Relaxed surfaces of Ta5N8Na2 (P2/m)

Miller indices refer to the conventional cell with roughly a = 5.4 Å, b = 3.1 Å, c = 10.7 Å, beta = 99.5°. A slab's termination, or an adsorbate's site, needn't be the most stable one. Unless it was free, the lattice is the bulk crystal's, which may come from another functional.

A (001) slab (8 N, 2 Na and 5 Ta atoms), relaxed in r2SCAN with the first 5 atoms held:
15
Lattice="3.0993 0 0 0 5.3583 0 0 0 25.4931" pbc="T T F"
N 0 3.73 11.415
N 1.55 0.917 11.526
Ta 0 0 12.747
N 1.55 4.441 13.967
N 0 1.629 14.078
Na 0 1.922 7.558
N 0 0.156 9.187
N 1.55 2.736 9.25
Ta 1.55 4.568 9.996
Ta 0 1.972 10.516
Ta 0 3.396 15.025
Ta 1.55 0.816 15.444
N 1.55 2.619 16.216
N 0 5.215 16.332
Na 1.55 4.194 17.901

A (001) slab (8 N, 2 Na and 5 Ta atoms), relaxed in r2SCAN with the first 5 atoms held:
15
Lattice="3.0993 0 0 0 5.3583 0 0 0 23.7778" pbc="T T F"
Ta 0 0 11.031
N 1.55 4.441 12.252
N 0 1.629 12.363
Ta 0 3.412 13.351
Ta 1.55 0.81 13.659
N 0 0.269 7.51
N 1.55 2.802 7.606
Ta 1.55 4.669 8.274
Ta 0 2.039 8.618
N 0 3.841 9.645
N 1.55 0.936 9.792
N 1.55 2.605 14.609
N 0 5.256 14.655
Na 0 1.728 16.316
Na 1.55 4.337 16.252

A (102) slab (48 N, 12 Na and 30 Ta atoms), relaxed in r2SCAN:
90
Lattice="6.1986 0 0 0 16.5504 0 0 0 25.1888" pbc="T T F"
Na 0 1.414 7.152
N 0 8.699 7.904
N 3.099 8.695 7.905
N 1.527 0.008 8.219
N 4.672 0.008 8.219
Ta 1.55 7.276 8.317
Ta 4.649 7.276 8.317
N 0 6.001 8.388
N 3.099 6.007 8.405
N 1.566 13.822 8.767
N 4.632 13.822 8.767
Ta 3.099 15.343 8.78
Ta 0 15.262 8.854
Na 1.565 4.204 9.02
Na 4.633 4.204 9.02
Ta 0 12.47 9.423
Ta 3.099 12.493 9.427
N 1.563 10.964 9.481
N 4.635 10.964 9.481
N 0 2.301 9.656
Ta 0 9.501 9.65
Ta 3.099 9.482 9.659
N 3.099 2.327 9.767
Ta 1.562 1.095 9.973
Ta 4.637 1.095 9.973
N 1.55 8.051 10.113
N 4.649 8.051 10.113
N 3.099 16.065 10.547
N 0 16.072 10.576
Na 0 6.212 10.862
Na 3.099 6.219 10.867
N 0 12.945 11.299
N 3.099 12.951 11.306
N 1.548 4.356 11.499
N 4.65 4.356 11.499
Ta 1.548 11.376 11.714
Ta 4.651 11.376 11.714
N 0 10.072 11.902
N 3.099 10.076 11.907
Ta 0 3.066 11.976
Ta 3.099 3.081 11.979
N 1.547 1.461 12.094
N 4.652 1.461 12.094
Ta 0 -0.001 12.615
Ta 3.099 0.001 12.573
Na 1.55 8.275 12.594
Na 4.649 8.275 12.594
N 1.552 15.089 13.095
N 4.646 15.089 13.095
Ta 0 13.47 13.21
Ta 3.099 13.484 13.213
N 0 6.474 13.282
N 3.099 6.479 13.287
Ta 1.551 5.174 13.475
Ta 4.647 5.174 13.475
N 1.551 12.194 13.69
N 4.648 12.194 13.69
N 0 3.599 13.883
N 3.099 3.606 13.89
Na 0 10.332 14.322
Na 3.099 10.338 14.327
N 0 0.486 14.642
N 3.099 0.479 14.613
N 1.549 8.499 15.076
N 4.649 8.499 15.076
Ta 1.538 15.455 15.216
Ta 4.661 15.455 15.216
N 0 14.224 15.422
Ta 3.099 7.049 15.538
Ta 0 7.068 15.53
N 3.099 14.249 15.533
N 1.536 5.586 15.708
N 4.662 5.586 15.708
Ta 0 4.058 15.762
Ta 3.099 4.081 15.766
Na 1.534 12.346 16.169
Na 4.665 12.346 16.169
Ta 3.099 1.288 16.335
Ta 0 1.207 16.409
N 1.533 2.728 16.422
N 4.666 2.728 16.422
N 0 10.543 16.784
N 3.099 10.549 16.8
Ta 1.55 9.275 16.872
Ta 4.649 9.275 16.872
N 1.572 16.543 16.97
N 4.626 16.543 16.97
N 0 7.856 17.284
N 3.099 7.851 17.285
Na 3.099 15.136 18.037
